Relaxed structures: I-4 Zr3Te(100) on Fm-3m CaF2(110)

1 cell of Zr3Te(100) on 3 of CaF2(110), with [001] along [001]; the film is strained by +1.3% and −3.9% in the plane and +1.3% along its normal. The learned potential PET-MAD placed the film on the substrate, for up to three pairs of terminations. DFT then relaxed up to 6 Å on each side of the interface, with the rest of the substrate held and the rest of the film rigid, and the same atoms of each slab alone.

The interface (30 Ca, 60 F, 12 Te and 36 Zr atoms), relaxed in r2SCAN+rVV10:
138
Lattice="0 5.4269 0 -11.5121 0 0 0 0 50.4" pbc="T T F"
F -11.509 1.426 7.405
F -7.672 1.426 7.405
F -3.835 1.426 7.405
F -11.509 4 7.413
F -7.671 4 7.413
F -3.834 4 7.413
Ca -9.591 2.713 7.592
Ca -5.753 2.713 7.592
Ca -1.916 2.713 7.592
Ca -11.511 0 9.264
Ca -7.673 0 9.264
Ca -3.836 0 9.264
F -9.591 1.349 9.367
F -5.754 1.349 9.367
F -1.917 1.349 9.367
F -9.591 4.078 9.369
F -5.754 4.078 9.369
F -1.916 4.078 9.369
F -11.511 1.355 11.25
F -7.673 1.355 11.25
F -3.836 1.355 11.25
Ca -9.593 2.713 11.286
Ca -5.755 2.713 11.286
Ca -1.918 2.713 11.286
F -7.674 4.071 11.251
F -3.836 4.071 11.251
F 0.001 4.071 11.251
Ca -7.675 0 13.18
Ca -3.837 0 13.18
Ca 0 0 13.18
F -9.593 1.357 13.18
F -5.756 1.357 13.18
F -1.919 1.357 13.18
F -9.593 4.07 13.18
F -5.756 4.07 13.18
F -1.919 4.07 13.18
F -7.675 1.357 15.099
F -3.837 1.357 15.099
F 0 1.357 15.099
Ca -9.593 2.713 15.099
Ca -5.756 2.713 15.099
Ca -1.919 2.713 15.099
F -7.675 4.07 15.099
F -3.837 4.07 15.099
F 0 4.07 15.099
Ca -7.675 0 17.018
Ca -3.837 0 17.018
Ca 0 0 17.018
F -9.593 1.357 17.018
F -5.756 1.357 17.018
F -1.919 1.357 17.018
F -9.593 4.07 17.018
F -5.756 4.07 17.018
F -1.919 4.07 17.018
F -7.675 1.357 18.936
F -3.837 1.357 18.936
F 0 1.357 18.936
Ca -9.593 2.713 18.936
Ca -5.756 2.713 18.936
Ca -1.919 2.713 18.936
F -7.675 4.07 18.936
F -3.837 4.07 18.936
F 0 4.07 18.936
F -1.876 1.338 20.829
F -9.601 1.368 20.841
F -5.758 4.07 20.827
F -1.942 4.077 20.83
Ca -3.859 5.421 20.821
Ca -11.483 0.002 20.851
Ca -7.679 0.004 20.9
F -5.793 1.363 20.898
F -9.562 4.067 20.897
F -3.781 1.403 22.67
Ca -1.893 2.702 22.687
F -0.043 4.037 22.71
F -11.441 1.319 22.831
Ca -9.595 2.742 22.82
Ca -5.769 2.703 22.811
F -7.531 4.095 22.844
F -3.897 4.092 22.752
F -7.836 1.347 22.86
F -5.795 1.202 24.437
Ca -3.855 0.099 24.525
F -9.548 4.232 24.452
F -1.896 1.384 24.634
F -1.963 3.986 24.582
Ca -11.494 5.291 24.688
Ca -7.688 0.015 24.826
F -5.647 4.087 25.036
F -9.677 1.339 25.205
Zr -2.146 2.678 26.475
Zr -5.017 3.983 27.168
Zr -10.036 1.409 27.428
Te -2.337 5.334 27.398
Te -7.317 2.433 27.934
Zr -11.441 3.939 28.191
Zr -4.477 1.395 28.513
Zr -7.558 5.189 28.922
Zr -1.041 1.514 29.515
Zr -3.152 3.873 29.722
Te -10.165 0.084 30.189
Zr -9.289 2.781 30.29
Zr -6.198 2.788 30.741
Te -5.34 0.088 30.971
Zr -0.798 3.869 31.55
Zr -2.955 1.507 31.807
Zr -7.979 5.359 32.155
Zr -10.972 1.408 32.699
Te -8.165 2.634 33.01
Zr -4.112 4.013 33.087
Zr -5.65 1.324 33.81
Te -1.592 5.285 33.888
Zr -10.273 4.154 34.217
Zr -1.751 2.581 34.746
Zr -6.823 4.272 35.149
Zr -8.915 1.19 35.394
Te -4.435 2.853 35.926
Zr -3.581 0.124 36.1
Zr -0.428 0.127 36.553
Te -11.057 2.842 36.725
Zr -6.554 1.17 37.26
Zr -8.675 4.25 37.513
Zr -2.242 2.619 37.867
Zr -5.211 4.146 38.421
Te -2.426 5.321 38.738
Zr -9.82 1.31 38.831
Te -7.302 2.631 39.581
Zr -11.398 4.065 39.599
Zr -4.532 1.404 40.056
Zr -7.433 5.365 40.537
Zr -1.068 1.516 40.826
Zr -3.261 3.985 41.156
Zr -9.31 2.93 41.544
Te -10.062 0.235 41.885
Zr -6.214 2.83 42.183
Zr -0.878 4.104 42.666
Te -5.543 0.107 42.845
Zr -2.971 1.433 42.88

The strained slab of I-4 Zr3Te(100) alone (12 Te and 36 Zr atoms), relaxed in r2SCAN+rVV10:
48
Lattice="0 5.4269 0 -11.5121 0 0 0 0 30.24" pbc="T T F"
Zr -2.202 2.561 7.109
Te -2.251 5.268 7.359
Zr -4.972 3.992 7.634
Zr -10.135 1.387 7.882
Te -7.324 2.412 8.187
Zr -11.398 3.884 8.517
Zr -4.443 1.341 8.772
Zr -7.6 5.17 9.283
Zr -1.08 1.414 9.806
Zr -3.06 3.893 9.962
Te -10.191 0.017 10.566
Zr -9.296 2.711 10.593
Zr -6.183 2.747 11.016
Te -5.322 0.044 11.247
Zr -0.809 3.811 11.865
Zr -2.963 1.472 12.115
Zr -7.965 5.333 12.455
Zr -10.958 1.382 12.999
Te -8.151 2.608 13.31
Zr -4.098 3.987 13.388
Zr -5.636 1.298 14.11
Te -1.578 5.259 14.189
Zr -10.259 4.128 14.517
Zr -1.737 2.555 15.047
Zr -6.809 4.246 15.449
Zr -8.902 1.165 15.694
Te -4.421 2.827 16.227
Zr -3.567 0.098 16.4
Zr -0.414 0.101 16.853
Te -11.043 2.816 17.025
Zr -6.541 1.144 17.561
Zr -8.661 4.224 17.813
Zr -2.228 2.593 18.167
Zr -5.197 4.12 18.721
Te -2.412 5.295 19.038
Zr -9.806 1.284 19.131
Te -7.288 2.605 19.881
Zr -11.384 4.039 19.9
Zr -4.518 1.378 20.356
Zr -7.419 5.339 20.837
Zr -1.054 1.49 21.127
Zr -3.248 3.959 21.456
Zr -9.296 2.904 21.844
Te -10.049 0.209 22.185
Zr -6.2 2.804 22.483
Zr -0.864 4.078 22.966
Te -5.529 0.082 23.145
Zr -2.958 1.407 23.18

The interface (30 Ca, 60 F, 12 Te and 36 Zr atoms), relaxed in r2SCAN+rVV10:
138
Lattice="0 5.4269 0 -11.5121 0 0 0 0 50.4" pbc="T T F"
F -11.509 1.426 7.267
F -7.672 1.426 7.267
F -3.835 1.426 7.267
F -11.509 4 7.275
F -7.671 4 7.275
F -3.834 4 7.275
Ca -9.591 2.713 7.455
Ca -5.753 2.713 7.455
Ca -1.916 2.713 7.455
Ca -11.511 0 9.126
Ca -7.673 0 9.126
Ca -3.836 0 9.126
F -9.591 1.349 9.23
F -5.754 1.349 9.23
F -1.917 1.349 9.23
F -9.591 4.078 9.231
F -5.754 4.078 9.231
F -1.916 4.078 9.231
F -11.511 1.355 11.113
F -7.673 1.355 11.113
F -3.836 1.355 11.113
Ca -9.593 2.713 11.149
Ca -5.755 2.713 11.149
Ca -1.918 2.713 11.149
F -7.674 4.071 11.114
F -3.836 4.071 11.114
F 0.001 4.071 11.114
Ca -7.675 0 13.043
Ca -3.837 0 13.043
Ca 0 0 13.043
F -9.593 1.357 13.043
F -5.756 1.357 13.043
F -1.919 1.357 13.043
F -9.593 4.07 13.043
F -5.756 4.07 13.043
F -1.919 4.07 13.043
F -7.675 1.357 14.962
F -3.837 1.357 14.962
F 0 1.357 14.962
Ca -9.593 2.713 14.962
Ca -5.756 2.713 14.962
Ca -1.919 2.713 14.962
F -7.675 4.07 14.962
F -3.837 4.07 14.962
F 0 4.07 14.962
Ca -7.675 0 16.881
Ca -3.837 0 16.881
Ca 0 0 16.881
F -9.593 1.357 16.881
F -5.756 1.357 16.881
F -1.919 1.357 16.881
F -9.593 4.07 16.881
F -5.756 4.07 16.881
F -1.919 4.07 16.881
F -7.675 1.357 18.799
F -3.837 1.357 18.799
F 0 1.357 18.799
Ca -9.593 2.713 18.799
Ca -5.756 2.713 18.799
Ca -1.919 2.713 18.799
F -7.675 4.07 18.799
F -3.837 4.07 18.799
F 0 4.07 18.799
Ca -0.018 0.023 20.677
F -9.577 1.349 20.698
F -1.916 1.38 20.707
F -5.777 4.034 20.715
F -9.522 4.076 20.676
F -1.953 4.063 20.697
Ca -7.648 5.421 20.704
Ca -3.837 0.015 20.78
F -5.755 1.34 20.761
F -11.472 1.522 22.52
F -11.279 4.11 22.541
F -7.727 1.34 22.637
F -3.78 1.589 22.612
Ca -9.508 2.748 22.573
Ca -1.864 2.833 22.612
Ca -5.832 2.664 22.697
F -7.643 4.105 22.746
F -4.258 4.224 22.848
F -1.931 5.024 23.217
Ca -11.431 0.155 24.243
Ca -3.71 0.244 24.45
F -5.737 1.105 24.389
Ca -7.679 0.045 24.643
F -9.593 1.492 24.565
F -9.662 4.073 24.665
F -1.842 1.591 24.772
F -6.237 3.761 25.267
Te -1.581 4.17 26.257
Zr -9.797 2.874 26.566
Zr -1.271 1.507 27.096
Zr -6.731 3.17 27.29
Te -4.263 1.634 27.835
Zr -8.772 0.023 27.992
Zr -3.368 4.355 28.503
Zr -0.145 4.38 28.803
Te -10.838 1.7 29.171
Zr -6.28 5.42 29.481
Zr -8.403 3.036 29.829
Zr -2.146 1.474 30.075
Zr -4.982 2.903 30.649
Te -2.079 4.157 31.068
Zr -9.576 0.074 31.174
Te -7.058 1.354 31.925
Zr -11.135 2.804 31.902
Zr -4.227 0.222 32.254
Zr -7.218 4.076 32.784
Zr -0.777 0.34 33.186
Zr -2.869 2.686 33.431
Te -9.901 4.348 33.963
Zr -9.047 1.619 34.137
Zr -5.894 1.622 34.59
Te -5.011 4.338 34.762
Zr -0.508 2.665 35.297
Zr -2.629 0.318 35.55
Zr -7.689 4.141 35.948
Zr -10.682 0.19 36.492
Te -7.875 1.416 36.803
Zr -3.822 2.795 36.88
Zr -5.361 0.106 37.603
Te -1.302 4.067 37.681
Zr -10.015 2.889 37.984
Zr -1.455 1.373 38.577
Zr -6.494 3.052 38.923
Zr -8.661 5.371 39.144
Te -4.127 1.593 39.716
Zr -3.322 4.286 39.891
Te -10.758 1.572 40.506
Zr -0.154 4.278 40.453
Zr -6.33 0.086 40.955
Zr -8.334 2.98 41.242
Zr -1.915 1.43 41.657
Zr -5.194 3.005 42.02
Zr -9.208 0.047 42.426
Te -2.266 4.126 42.733
Zr -10.961 2.959 43.03

The strained slab of I-4 Zr3Te(100) alone (12 Te and 36 Zr atoms), relaxed in r2SCAN+rVV10:
48
Lattice="0 5.4269 0 -11.5121 0 0 0 0 30.24" pbc="T T F"
Te -1.127 4.059 6.588
Zr -9.801 2.954 7.377
Zr -1.075 1.366 7.62
Zr -6.63 2.909 8.223
Zr -8.658 0.07 8.409
Te -4.073 1.489 8.353
Zr -3.163 4.198 8.869
Zr -0.091 4.283 9.427
Te -10.756 1.597 9.769
Zr -6.138 5.389 10.061
Zr -8.367 3.034 10.437
Zr -2.057 1.375 10.614
Zr -4.893 2.842 11.138
Te -2.068 4.066 11.592
Zr -9.511 0.029 11.771
Te -6.99 1.302 12.48
Zr -11.096 2.754 12.46
Zr -4.159 0.171 12.809
Zr -7.15 4.025 13.338
Zr -0.709 0.289 13.741
Zr -2.802 2.634 13.986
Te -9.834 4.297 14.518
Zr -8.979 1.568 14.692
Zr -5.827 1.571 15.145
Te -4.944 4.286 15.317
Zr -0.441 2.614 15.852
Zr -2.562 0.267 16.105
Zr -7.622 4.089 16.503
Zr -10.615 0.139 17.047
Te -7.807 1.365 17.358
Zr -3.754 2.743 17.435
Zr -5.293 0.054 18.158
Te -1.234 4.016 18.236
Zr -9.948 2.838 18.539
Zr -1.387 1.322 19.132
Zr -6.426 3.001 19.478
Zr -8.593 5.32 19.699
Te -4.06 1.542 20.271
Zr -3.255 4.235 20.446
Zr -0.086 4.227 21.008
Te -10.691 1.521 21.061
Zr -6.262 0.035 21.51
Zr -8.266 2.928 21.797
Zr -1.848 1.378 22.211
Zr -5.127 2.954 22.575
Zr -9.14 5.423 22.981
Te -2.199 4.075 23.288
Zr -10.893 2.908 23.585

The interface (30 Ca, 60 F, 12 Te and 36 Zr atoms), relaxed in r2SCAN+rVV10:
138
Lattice="0 5.4269 0 -11.5121 0 0 0 0 50.4" pbc="T T F"
F -11.509 1.426 7.353
F -7.672 1.426 7.353
F -3.835 1.426 7.353
F -11.509 4 7.361
F -7.671 4 7.361
F -3.834 4 7.361
Ca -9.591 2.713 7.54
Ca -5.753 2.713 7.54
Ca -1.916 2.713 7.54
Ca -11.511 0 9.212
Ca -7.673 0 9.212
Ca -3.836 0 9.212
F -9.591 1.349 9.315
F -5.754 1.349 9.315
F -1.917 1.349 9.315
F -9.591 4.078 9.317
F -5.754 4.078 9.317
F -1.916 4.078 9.317
F -11.511 1.355 11.198
F -7.673 1.355 11.198
F -3.836 1.355 11.198
Ca -9.593 2.713 11.234
Ca -5.755 2.713 11.234
Ca -1.918 2.713 11.234
F -7.674 4.071 11.2
F -3.836 4.071 11.2
F 0.001 4.071 11.2
Ca -7.675 0 13.128
Ca -3.837 0 13.128
Ca 0 0 13.128
F -9.593 1.357 13.128
F -5.756 1.357 13.128
F -1.919 1.357 13.128
F -9.593 4.07 13.128
F -5.756 4.07 13.128
F -1.919 4.07 13.128
F -7.675 1.357 15.047
F -3.837 1.357 15.047
F 0 1.357 15.047
Ca -9.593 2.713 15.047
Ca -5.756 2.713 15.047
Ca -1.919 2.713 15.047
F -7.675 4.07 15.047
F -3.837 4.07 15.047
F 0 4.07 15.047
Ca -7.675 0 16.966
Ca -3.837 0 16.966
Ca 0 0 16.966
F -9.593 1.357 16.966
F -5.756 1.357 16.966
F -1.919 1.357 16.966
F -9.593 4.07 16.966
F -5.756 4.07 16.966
F -1.919 4.07 16.966
F -7.675 1.357 18.884
F -3.837 1.357 18.884
F 0 1.357 18.884
Ca -9.593 2.713 18.884
Ca -5.756 2.713 18.884
Ca -1.919 2.713 18.884
F -7.675 4.07 18.884
F -3.837 4.07 18.884
F 0 4.07 18.884
Ca -11.502 0.017 20.759
Ca -7.68 0.002 20.825
Ca -3.852 0.021 20.795
F -9.598 1.371 20.771
F -5.817 1.371 20.833
F -1.871 1.371 20.776
F -9.564 4.067 20.835
F -5.781 4.072 20.81
F -1.919 4.104 20.8
F -3.771 1.454 22.572
F -11.451 1.407 22.681
Ca -9.598 2.71 22.728
Ca -5.711 2.692 22.749
Ca -1.943 2.77 22.709
F -11.457 4.092 22.695
F -3.895 4.137 22.715
F -7.925 1.238 22.802
F -7.647 3.968 22.833
F -5.742 0.913 24.043
Ca -0.258 0.041 24.433
F -1.975 1.366 24.454
Ca -3.775 0.059 24.598
F -1.972 4.106 24.574
Ca -7.556 5.264 24.692
F -9.678 1.12 25.042
F -9.617 3.873 24.962
F -5.489 3.908 25.031
Zr -8.659 2.51 26.627
Zr -10.269 5.159 27.034
Te -6.094 1.24 27.144
Zr -5.215 3.917 27.33
Te -1.158 1.242 27.706
Zr -2.014 3.937 27.851
Zr -8.077 4.971 28.572
Zr -10.322 2.592 28.901
Zr -3.79 1.058 28.984
Zr -6.781 2.517 29.74
Te -3.997 3.745 29.966
Zr -11.508 5.179 30.044
Zr -1.512 2.422 30.787
Te -8.93 0.979 30.903
Zr -6.071 5.268 31.21
Zr -9.13 3.717 31.777
Zr -2.661 5.393 32.119
Zr -4.753 2.311 32.364
Te -0.273 3.974 32.896
Zr -10.931 1.244 33.07
Zr -7.778 1.248 33.523
Te -6.895 3.963 33.695
Zr -2.393 2.29 34.23
Zr -4.513 5.37 34.483
Zr -9.573 3.766 34.881
Zr -1.054 5.242 35.425
Te -9.759 1.041 35.736
Zr -5.706 2.42 35.813
Zr -7.245 5.158 36.536
Te -3.186 3.693 36.614
Zr -0.355 2.561 36.943
Zr -3.345 0.988 37.473
Zr -8.381 2.69 37.82
Zr -10.529 5.011 38.072
Te -6.004 1.243 38.62
Zr -5.159 3.945 38.899
Te -1.135 1.209 39.407
Zr -2.049 3.898 39.351
Zr -8.19 5.091 39.989
Zr -10.245 2.63 40.146
Zr -3.789 0.916 40.604
Zr -6.862 2.493 41.119
Zr -11.428 5.066 41.423
Te -4.02 3.59 41.742
Zr -1.182 2.525 42.052
Zr -6.417 5.18 42.45
Te -9.121 1.075 42.559
Zr -8.983 3.794 42.863

The strained slab of I-4 Zr3Te(100) alone (12 Te and 36 Zr atoms), relaxed in r2SCAN+rVV10:
48
Lattice="0 5.4269 0 -11.5121 0 0 0 0 30.24" pbc="T T F"
Zr -8.355 2.668 7.064
Te -5.781 1.407 7.152
Zr -10.446 0.016 7.286
Zr -5.174 4.131 7.783
Te -1.332 1.451 7.975
Zr -2.063 4.144 8.418
Zr -8.023 5.216 8.778
Zr -10.305 2.751 9.094
Zr -3.88 1.175 9.428
Zr -6.823 2.624 9.912
Zr -11.491 5.326 10.289
Te -4.069 3.856 10.382
Zr -1.534 2.542 11.106
Te -8.968 1.127 11.176
Zr -6.154 5.396 11.516
Zr -9.166 3.853 12.053
Zr -2.708 0.073 12.436
Zr -4.801 2.418 12.681
Te -0.321 4.081 13.214
Zr -10.979 1.352 13.387
Zr -7.826 1.355 13.84
Te -6.943 4.07 14.012
Zr -2.44 2.397 14.548
Zr -4.561 0.051 14.8
Zr -9.621 3.873 15.198
Zr -1.102 5.349 15.743
Te -9.806 1.148 16.053
Zr -5.753 2.527 16.131
Te -3.233 3.8 16.932
Zr -7.292 5.265 16.853
Zr -0.402 2.668 17.26
Zr -3.393 1.095 17.79
Zr -8.429 2.797 18.137
Zr -10.577 5.118 18.389
Te -6.052 1.35 18.937
Zr -5.207 4.052 19.216
Te -1.183 1.316 19.724
Zr -2.097 4.005 19.669
Zr -8.238 5.198 20.306
Zr -10.292 2.737 20.463
Zr -3.836 1.024 20.922
Zr -6.909 2.6 21.436
Zr -11.476 5.173 21.74
Te -4.068 3.697 22.059
Zr -1.23 2.632 22.369
Zr -6.465 5.287 22.768
Te -9.168 1.182 22.876
Zr -9.031 3.901 23.181
